Relaxed crystal structures

Li4TaNb3O12 (R3), relaxed in r2SCAN+rVV10:
{"group": "R3", "cell": {"a": 5.116, "c": 27.636}, "sites": [["Li", "3a", 0, 0, 0], ["Li", "3a", 0, 0, 0.2481], ["Li", "3a", 0, 0, 0.4985], ["Li", "3a", 0, 0, 0.7487], ["Ta", "3a", 0, 0, 0.3573], ["Nb", "3a", 0, 0, 0.1076], ["Nb", "3a", 0, 0, 0.6076], ["Nb", "3a", 0, 0, 0.8576], ["O", "9b", 0.0107, 0.3763, 0.4732], ["O", "9b", 0.0112, 0.6347, 0.7231], ["O", "9b", 0.0109, 0.6343, 0.2232], ["O", "9b", 0.0115, 0.3777, 0.9732]]}

KLi6TaO6 (R-3m), relaxed in r2SCAN+rVV10:
{"group": "R-3m", "cell": {"a": 8.167, "c": 7.167}, "sites": [["K", "3a", 0, 0, 0], ["Li", "18g", 0.3442, 0, 0.5], ["Ta", "3b", 0, 0, 0.5], ["O", "18h", 0.1189, 0.8811, 0.6534]]}

RbLi6TaO6 (R-3m), relaxed in r2SCAN+rVV10:
{"group": "R-3m", "cell": {"a": 8.213, "c": 7.222}, "sites": [["Rb", "3a", 0, 0, 0], ["Li", "18g", 0.3435, 0, 0.5], ["Ta", "3b", 0, 0, 0.5], ["O", "18h", 0.1185, 0.8815, 0.6523]]}

RbLi6TaO6 (R-3m), relaxed in r2SCAN:
{"group": "R-3m", "cell": {"a": 8.238, "c": 7.244}, "sites": [["Rb", "3a", 0, 0, 0], ["Li", "18g", 0.3433, 0, 0.5], ["Ta", "3b", 0, 0, 0.5], ["O", "18h", 0.1183, 0.8817, 0.652]]}

LiTaWO6 (R3), relaxed in r2SCAN+rVV10:
{"group": "R3", "cell": {"a": 5.142, "c": 13.48}, "sites": [["Li", "3a", 0, 0, 0], ["Ta", "3a", 0, 0, 0.2856], ["W", "3a", 0, 0, 0.7854], ["O", "9b", 0.0151, 0.4123, 0.5492], ["O", "9b", 0.0474, 0.708, 0.3829]]}

LiSbO3 (R3c), no spin, relaxed in r2SCAN+rVV10:
{"group": "R3c", "cell": {"a": 5.094, "c": 13.529}, "sites": [["Li", "6a", 0, 0, 0.285], ["Sb", "6a", 0, 0, -0.0007], ["O", "18b", 0.0386, 0.3482, 0.0738]]}

Li2BaTa2O7 (I4/mmm), relaxed in r2SCAN+rVV10:
{"group": "I4/mmm", "cell": {"a": 3.984, "c": 17.933}, "sites": [["Li", "4d", 0, 0.5, 0.25], ["Ba", "2a", 0, 0, 0], ["Ta", "4e", 0, 0, 0.3801], ["O", "2b", 0, 0, 0.5], ["O", "4e", 0, 0, 0.2766], ["O", "8g", 0, 0.5, 0.1115]]}

LiTaTeO6 (P-421m), relaxed in r2SCAN+rVV10:
{"group": "P-42_1m", "cell": {"a": 4.712, "c": 9.3}, "sites": [["Li", "2c", 0, 0.5, 0.0663], ["Ta", "2c", 0, 0.5, 0.4045], ["Te", "2c", 0, 0.5, 0.7643], ["O", "4e", 0.1906, 0.6906, 0.5819], ["O", "4e", 0.2047, 0.7047, 0.8908], ["O", "4e", 0.2116, 0.7116, 0.2761]]}

LiTaWO6 (P-421m), relaxed in r2SCAN+rVV10:
{"group": "P-42_1m", "cell": {"a": 4.66, "c": 9.245}, "sites": [["Li", "2c", 0, 0.5, 0.0795], ["Ta", "2c", 0, 0.5, 0.4102], ["W", "2c", 0, 0.5, 0.7736], ["O", "4e", 0.1968, 0.6968, 0.5801], ["O", "4e", 0.2015, 0.7015, 0.8959], ["O", "4e", 0.2139, 0.7139, 0.2703]]}
